Relaxed structures: Pa-3 MgSe2(110) on I-42d CuInSe2(101)

2 cells of MgSe2(110) on 3 of CuInSe2(101), with [1-1-1] along [1-3-1]; the film is strained by +0.7% and −4.7% in the plane and +1.6% along its normal. The learned potential PET-MAD placed the film on the substrate, for up to three pairs of terminations. DFT then relaxed up to 6 Å on each side of the interface, with the rest of the substrate held and the rest of the film rigid, and the same atoms of each slab alone.

The interface (30 Cu, 30 In, 32 Mg and 124 Se atoms), relaxed in r2SCAN+rVV10:
216
Lattice="8.6791 6.4874 0 -8.6791 6.4874 0 0 0 57.6" pbc="T T F"
Se 1.609 2.059 6.683
Se -1.284 8.546 6.683
Se 4.502 8.546 6.683
Cu 0.001 0.68 7.457
Cu -2.892 7.167 7.457
Cu 2.894 7.167 7.457
Cu 0.295 3.376 8.051
Cu -2.598 9.863 8.051
Cu 3.188 9.863 8.051
Se -4.482 5.729 8.23
Se 1.304 5.729 8.23
Se 7.09 5.729 8.23
In -5.903 7.874 8.875
In -0.117 7.874 8.875
In 5.669 7.874 8.875
Se -1.355 3.284 9.689
Se -4.248 9.772 9.689
Se 1.538 9.772 9.689
In -2.915 5.309 10.279
In 2.871 5.309 10.279
In -0.022 11.796 10.279
Se -7.224 7.289 11.081
Se -1.438 7.289 11.081
Se 4.348 7.289 11.081
Cu 0 2.654 11.573
Cu -2.893 9.141 11.573
Cu 2.893 9.141 11.573
Se -4.514 4.598 12.22
Se 1.272 4.598 12.22
Se -1.621 11.085 12.22
Cu -5.786 6.542 12.867
Cu 0 6.542 12.867
Cu 5.786 6.542 12.867
Se -1.446 1.922 13.359
Se -4.34 8.409 13.359
Se 1.446 8.409 13.359
In -2.893 3.944 14.162
In 2.893 3.944 14.162
In 0 10.431 14.162
Se -7.058 5.888 14.81
Se -1.272 5.888 14.81
Se 4.514 5.888 14.81
In 0 1.345 15.457
In -2.893 7.833 15.457
In 2.893 7.833 15.457
Se -4.34 3.368 16.261
Se 1.446 3.368 16.261
Se -1.446 9.855 16.261
Cu -5.786 5.234 16.752
Cu 0 5.234 16.752
Cu 5.786 5.234 16.752
Se -4.514 7.178 17.399
Se 1.272 7.178 17.399
Se 7.058 7.178 17.399
Cu -2.893 2.635 18.046
Cu 2.893 2.635 18.046
Cu 0 9.123 18.046
Se -1.447 4.502 18.537
Se 4.34 4.502 18.537
Se 1.446 10.989 18.537
In 0 0.037 19.341
In -2.893 6.524 19.341
In 2.893 6.524 19.341
Se 1.621 1.981 19.988
Se -1.272 8.469 19.988
Se 4.514 8.469 19.988
In 0 3.926 20.636
In -2.893 10.413 20.636
In 2.893 10.413 20.636
Se -4.34 5.948 21.44
Se 1.447 5.948 21.44
Se 7.233 5.948 21.44
Cu -5.786 7.814 21.93
Cu 0 7.814 21.93
Cu 5.786 7.814 21.93
Se -1.621 3.271 22.578
Se 4.165 3.271 22.578
Se 1.272 9.759 22.578
Cu -2.893 5.216 23.225
Cu 2.893 5.216 23.225
Cu 0 11.703 23.225
Se -7.233 7.082 23.716
Se -1.446 7.082 23.716
Se 4.339 7.082 23.716
In 0 2.617 24.52
In -2.893 9.104 24.52
In 2.893 9.104 24.52
Se -4.165 4.561 25.167
Se 1.621 4.561 25.167
Se -1.272 11.049 25.167
In -5.786 6.506 25.815
In 0 6.506 25.815
In 5.786 6.506 25.815
Se -1.461 2.067 26.595
Se -4.398 8.563 26.585
Se 1.461 8.508 26.653
Cu -2.968 3.874 27.142
Cu -0.088 10.303 27.141
Cu 2.791 3.901 27.194
Se -7.474 5.814 27.634
Se 4.156 5.835 27.718
Se -1.628 5.804 27.751
Cu 0.077 1.349 28.28
Cu -2.967 7.718 28.295
Cu 2.866 7.732 28.479
Se -1.543 9.554 28.919
Se 4.327 9.623 28.972
Se 1.459 3.17 29.065
In -5.898 5.134 29.582
In 5.903 5.287 29.577
In 0.052 5.292 29.675
Se -4.289 7.041 30.161
Se 7.515 7.196 30.201
Se 1.679 7.123 30.486
In -2.636 2.648 30.92
In -0.006 9.012 30.981
In 3.078 2.602 31.169
Se 0.853 11.435 31.302
Se 4.21 4.944 31.511
Se -1.45 4.813 31.898
Se -3.501 8.025 32.824
Se 4.801 7.953 32.904
Se -0.182 1.458 33.648
Se 1.696 2.903 33.555
Se -0.209 8.117 33.587
Mg 0.623 5.434 33.671
Mg -3.328 5.582 33.744
Mg 0.947 11.944 33.843
Mg 5.055 5.422 33.894
Se 1.789 9.354 33.951
Se -3.549 3.032 34.653
Se -3.48 9.436 34.775
Se -5.569 6.201 35.066
Se 2.86 6.192 35.08
Mg -1.34 2.228 35.938
Mg 2.997 2.245 35.994
Se -0.379 4.775 36.035
Se -0.408 11.29 35.993
Se -2.28 6.176 36.067
Se 6.348 6.194 36.059
Mg -1.34 8.747 36.051
Mg 2.99 8.729 36.123
Se 2.94 4.74 36.972
Se -5.687 4.807 37.004
Se 0.807 1.539 37.371
Se 0.801 7.977 37.427
Se -2.546 2.901 38.331
Mg 5.134 5.456 38.345
Se -4.488 8.037 38.341
Mg 0.811 11.983 38.327
Mg -3.528 5.468 38.364
Mg 0.816 5.461 38.366
Se 4.202 8.024 38.362
Se -2.562 9.407 38.378
Se 0.813 2.943 39.296
Se 0.813 9.431 39.296
Se -1.359 6.191 39.712
Se 7.32 6.191 39.712
Mg -1.364 2.229 40.658
Mg 2.978 2.228 40.661
Se -4.737 4.784 40.664
Se 3.942 4.784 40.664
Se -6.666 6.156 40.66
Se 2.013 6.156 40.66
Mg -1.364 8.716 40.658
Mg 2.978 8.715 40.661
Se -1.362 4.755 41.606
Se -1.362 11.242 41.606
Se -3.538 7.993 42.029
Se 5.141 7.993 42.029
Se -0.162 1.551 42.971
Se 1.775 2.911 42.975
Mg -3.529 5.467 42.975
Mg 0.804 5.474 42.977
Mg 5.15 5.467 42.975
Se -0.162 8.038 42.971
Se 1.775 9.399 42.975
Mg 0.805 11.961 42.977
Se -3.526 2.944 43.924
Se -3.526 9.431 43.924
Se -5.699 6.191 44.34
Se 2.98 6.191 44.34
Mg -1.361 2.228 45.289
Mg 2.975 2.229 45.286
Se -0.398 4.784 45.292
Se -2.326 6.156 45.288
Se 6.353 6.156 45.288
Mg -1.361 8.715 45.289
Mg 2.976 8.716 45.286
Se -0.398 11.271 45.292
Se -5.716 4.771 46.256
Se 2.963 4.771 46.256
Se 0.807 1.527 46.595
Se 0.807 8.014 46.595
Se -2.602 2.937 47.473
Se -2.602 9.424 47.473
Se -4.462 7.972 47.552
Se 4.217 7.971 47.552
Mg -3.585 5.428 47.732
Mg 5.094 5.428 47.732
Mg 0.822 5.58 47.68
Mg 0.822 12.068 47.68
Se 0.722 2.993 48.496
Se 0.722 9.48 48.496
Se -1.412 6.074 49.169
Se 7.267 6.074 49.169
Mg -1.417 2.253 49.631
Mg 2.922 2.31 49.588
Mg -1.417 8.74 49.631
Mg 2.922 8.797 49.588
Se -6.607 6.275 49.969
Se 2.072 6.275 49.969
Se -4.756 4.738 50.072
Se 3.923 4.738 50.072
Se -1.246 4.477 50.951
Se -1.246 10.965 50.951

The strained slab of Pa-3 MgSe2(110) alone (32 Mg and 64 Se atoms), relaxed in r2SCAN+rVV10:
96
Lattice="8.6791 6.4874 0 -8.6791 6.4874 0 0 0 32" pbc="T T F"
Se -3.562 7.75 6.849
Se 5.117 7.75 6.847
Se -0.146 1.488 7.719
Se -0.145 7.976 7.719
Se 1.715 3.016 7.824
Se 1.716 9.504 7.824
Mg -3.5 5.529 8.175
Mg 0.837 5.538 8.224
Mg 5.179 5.529 8.175
Mg 0.837 12.025 8.225
Se -3.468 2.856 8.636
Se -3.468 9.344 8.637
Se -5.651 6.234 9.331
Se 3.028 6.235 9.33
Mg -1.31 2.17 10.072
Mg 2.959 2.354 10.106
Mg -1.31 8.657 10.072
Mg 2.959 8.842 10.106
Se -0.433 4.734 10.289
Se -0.433 11.222 10.289
Se -2.312 6.162 10.356
Se 6.367 6.162 10.356
Se -5.701 4.775 11.217
Se 2.978 4.775 11.217
Se 0.823 1.531 11.564
Se 0.824 8.018 11.564
Se -2.549 2.891 12.491
Se -4.513 8.062 12.478
Se 4.166 8.062 12.478
Se -2.548 9.379 12.49
Mg -3.546 5.461 12.594
Mg 0.815 5.491 12.559
Mg 5.133 5.461 12.594
Mg 0.815 11.978 12.559
Se 0.809 2.944 13.478
Se 0.81 9.432 13.478
Se -1.363 6.192 13.893
Se 7.316 6.192 13.893
Mg -1.368 2.23 14.84
Mg 2.974 2.228 14.843
Se -4.741 4.784 14.845
Se 3.938 4.784 14.845
Se -6.669 6.157 14.842
Se 2.01 6.157 14.842
Mg -1.368 8.717 14.84
Mg 2.974 8.716 14.843
Se -1.366 4.755 15.788
Se -1.366 11.243 15.788
Se -3.542 7.994 16.211
Se 5.137 7.994 16.211
Se -0.166 1.552 17.152
Se 1.771 2.912 17.157
Mg -3.533 5.468 17.157
Mg 0.801 5.475 17.159
Mg 5.146 5.468 17.157
Se -0.166 8.039 17.152
Se 1.771 9.399 17.157
Mg 0.801 11.962 17.159
Se -3.53 2.944 18.106
Se -3.53 9.432 18.106
Se -5.703 6.192 18.521
Se 2.976 6.192 18.521
Mg -1.365 2.228 19.471
Mg 2.972 2.229 19.468
Se -0.401 4.784 19.473
Se -2.33 6.157 19.47
Se 6.349 6.157 19.47
Mg -1.365 8.716 19.471
Mg 2.972 8.717 19.468
Se -0.401 11.272 19.473
Se -5.72 4.772 20.438
Se 2.959 4.772 20.438
Se 0.803 1.527 20.777
Se 0.803 8.015 20.777
Se -2.605 2.938 21.655
Se -4.466 7.972 21.733
Se 4.213 7.972 21.733
Se -2.605 9.425 21.655
Mg -3.589 5.428 21.914
Mg 5.09 5.428 21.914
Mg 0.819 5.581 21.862
Mg 0.819 12.068 21.862
Se 0.718 2.994 22.678
Se 0.718 9.481 22.678
Se -1.416 6.074 23.351
Se 7.263 6.074 23.351
Mg -1.42 2.254 23.812
Mg 2.918 2.311 23.77
Mg -1.42 8.741 23.812
Mg 2.918 8.798 23.77
Se -6.611 6.276 24.15
Se 2.068 6.276 24.15
Se -4.76 4.739 24.253
Se 3.919 4.739 24.253
Se -1.25 4.478 25.133
Se -1.25 10.965 25.133

The interface (30 Cu, 30 In, 32 Mg and 124 Se atoms), relaxed in r2SCAN+rVV10:
216
Lattice="8.6791 6.4874 0 -8.6791 6.4874 0 0 0 57.6" pbc="T T F"
Se -4.401 5.8 6.756
Se 1.385 5.8 6.756
Se 7.171 5.8 6.756
Se -1.185 3.359 7.924
Se -4.078 9.846 7.924
Se 1.708 9.846 7.924
In -5.349 7.661 8.131
In 0.437 7.661 8.131
In 6.223 7.661 8.131
In -2.87 5.156 8.698
In 2.916 5.156 8.698
In 0.023 11.643 8.698
Se -7.359 7.267 9.659
Se -1.573 7.267 9.659
Se 4.214 7.267 9.659
Cu -0.144 2.715 9.981
Cu -3.037 9.202 9.981
Cu 2.749 9.202 9.981
Se -4.494 4.567 10.693
Se 1.292 4.567 10.693
Se -1.601 11.055 10.693
Cu -5.768 6.517 11.322
Cu 0.018 6.517 11.322
Cu 5.804 6.517 11.322
Se -1.458 1.921 11.85
Se -4.351 8.408 11.85
Se 1.434 8.408 11.85
In -2.893 3.944 12.645
In 2.893 3.944 12.645
In 0 10.431 12.645
Se -7.058 5.888 13.292
Se -1.272 5.888 13.292
Se 4.514 5.888 13.292
In 0 1.345 13.939
In -2.893 7.833 13.939
In 2.893 7.833 13.939
Se -4.34 3.368 14.743
Se 1.446 3.368 14.743
Se -1.446 9.855 14.743
Cu -5.786 5.234 15.234
Cu 0 5.234 15.234
Cu 5.786 5.234 15.234
Se -4.514 7.178 15.881
Se 1.272 7.178 15.881
Se 7.058 7.178 15.881
Cu -2.893 2.635 16.529
Cu 2.893 2.635 16.529
Cu 0 9.123 16.529
Se -1.447 4.502 17.02
Se 4.34 4.502 17.02
Se 1.446 10.989 17.02
In 0 0.037 17.823
In -2.893 6.524 17.823
In 2.893 6.524 17.823
Se 1.621 1.981 18.471
Se -1.272 8.469 18.471
Se 4.514 8.469 18.471
In 0 3.926 19.118
In -2.893 10.413 19.118
In 2.893 10.413 19.118
Se -4.34 5.948 19.922
Se 1.447 5.948 19.922
Se 7.233 5.948 19.922
Cu -5.786 7.814 20.413
Cu 0 7.814 20.413
Cu 5.786 7.814 20.413
Se -1.621 3.271 21.06
Se 4.165 3.271 21.06
Se 1.272 9.759 21.06
Cu -2.893 5.216 21.707
Cu 2.893 5.216 21.707
Cu 0 11.703 21.707
Se -7.233 7.082 22.198
Se -1.446 7.082 22.198
Se 4.339 7.082 22.198
In 0 2.617 23.002
In -2.893 9.104 23.002
In 2.893 9.104 23.002
Se -4.165 4.561 23.65
Se 1.621 4.561 23.65
Se -1.272 11.049 23.65
In -5.786 6.506 24.297
In 0 6.506 24.297
In 5.786 6.506 24.297
Se -1.446 2.041 25.101
Se -4.339 8.528 25.101
Se 1.447 8.528 25.101
Cu -2.893 3.907 25.592
Cu 2.893 3.907 25.592
Cu 0 10.395 25.592
Se -7.407 5.852 26.239
Se -1.621 5.852 26.239
Se 4.165 5.851 26.239
Cu -0.037 1.284 26.912
Cu -2.987 7.734 26.939
Cu 2.823 7.76 26.951
Se -1.444 9.579 27.285
Se 1.448 3.126 27.365
Se 4.322 9.627 27.365
In 5.997 5.256 27.986
In -5.739 5.21 28.132
In -0.007 5.149 28.161
Se -4.068 7.004 28.939
Se 1.558 7.085 28.916
Se 7.372 7.287 28.934
In 2.971 2.462 29.378
In -0.071 9.092 29.459
In -3.072 2.642 29.595
Se 4.468 4.513 29.909
Se 1.207 11.297 30.024
Se -1.375 4.562 30.337
Cu 3.159 6.347 30.595
Cu -0.091 0.222 30.915
Se 3.749 8.525 31.328
Cu 0.449 3.686 31.521
Se -1.664 8.678 31.454
Se 1.834 1.795 31.697
Cu -2.373 6.3 31.696
Cu 2.384 10.604 31.944
Cu -2.629 10.771 32.051
Se -4.257 5.097 32.659
Se 3.944 5.031 32.791
Se 7.652 6.015 32.996
Se 0.727 4.846 33.593
Mg -4.86 8.956 33.626
Mg -0.154 2.195 33.729
Mg -0.39 8.772 33.74
Se 0.844 11.092 33.712
Se -1.176 6.244 33.841
Mg 4.195 8.967 33.786
Se -4.622 6.47 34.583
Se 4.073 6.4 34.737
Se -2.32 3.066 35.012
Se -2.557 9.582 34.959
Se 0.965 8.142 35.938
Se 0.944 1.606 36.014
Se 2.833 3.033 36.008
Mg -6.729 5.594 35.954
Mg 1.897 5.587 35.978
Mg 6.189 5.553 36.001
Mg -2.478 5.673 36.02
Se 2.884 9.553 36.001
Se 6.282 8.091 36.905
Se -2.45 8.199 36.947
Se -0.28 4.874 37.345
Se -0.257 11.392 37.304
Mg -0.282 2.353 38.31
Se -3.643 4.897 38.282
Se 5.013 4.903 38.305
Se -5.574 6.261 38.297
Se 3.094 6.285 38.315
Mg -4.607 8.823 38.307
Mg -0.268 8.847 38.265
Mg 4.091 8.818 38.296
Se -0.273 6.304 39.236
Se 8.406 6.304 39.236
Se 1.9 3.064 39.652
Se 1.9 9.552 39.652
Se -1.473 3.029 40.601
Mg -6.774 5.589 40.599
Mg -2.438 5.588 40.602
Mg 1.905 5.589 40.599
Mg 6.242 5.588 40.602
Se -3.401 8.144 40.604
Se 5.278 8.144 40.604
Se -1.473 9.516 40.601
Se 1.903 1.628 41.546
Se 1.903 8.115 41.546
Se -4.601 4.867 41.969
Se 4.079 4.867 41.969
Mg -0.264 2.347 42.917
Se 0.702 4.911 42.911
Se -1.234 6.272 42.916
Se 7.444 6.272 42.916
Mg -4.61 8.827 42.916
Mg -0.264 8.835 42.917
Mg 4.069 8.827 42.916
Se 0.702 11.399 42.911
Se -4.612 6.304 43.864
Se 4.067 6.304 43.864
Se -2.439 3.064 44.28
Se -2.439 9.552 44.28
Se 0.938 1.657 45.232
Se 2.867 3.029 45.228
Mg -6.777 5.588 45.23
Mg -2.435 5.589 45.226
Mg 1.902 5.588 45.23
Mg 6.244 5.589 45.226
Se 0.938 8.144 45.232
Se 2.867 9.516 45.228
Se -2.423 8.132 46.196
Se 6.256 8.132 46.196
Se -0.266 4.887 46.535
Se -0.266 11.375 46.535
Se -5.537 6.297 47.413
Se 3.142 6.297 47.413
Se -3.677 4.845 47.492
Se 5.002 4.845 47.492
Mg -0.282 2.453 47.62
Mg -0.282 8.941 47.62
Mg -4.554 8.788 47.673
Mg 4.125 8.788 47.673
Se -0.181 6.354 48.436
Se 8.498 6.354 48.436
Se 1.953 2.947 49.11
Se 1.953 9.434 49.11
Mg -2.381 5.671 49.528
Mg 6.298 5.671 49.528
Mg -6.722 5.614 49.571
Mg 1.957 5.614 49.571
Se -1.532 3.148 49.909
Se -1.532 9.636 49.909
Se -3.382 8.098 50.012
Se 5.297 8.098 50.012
Se 1.787 1.35 50.891
Se 1.787 7.838 50.891
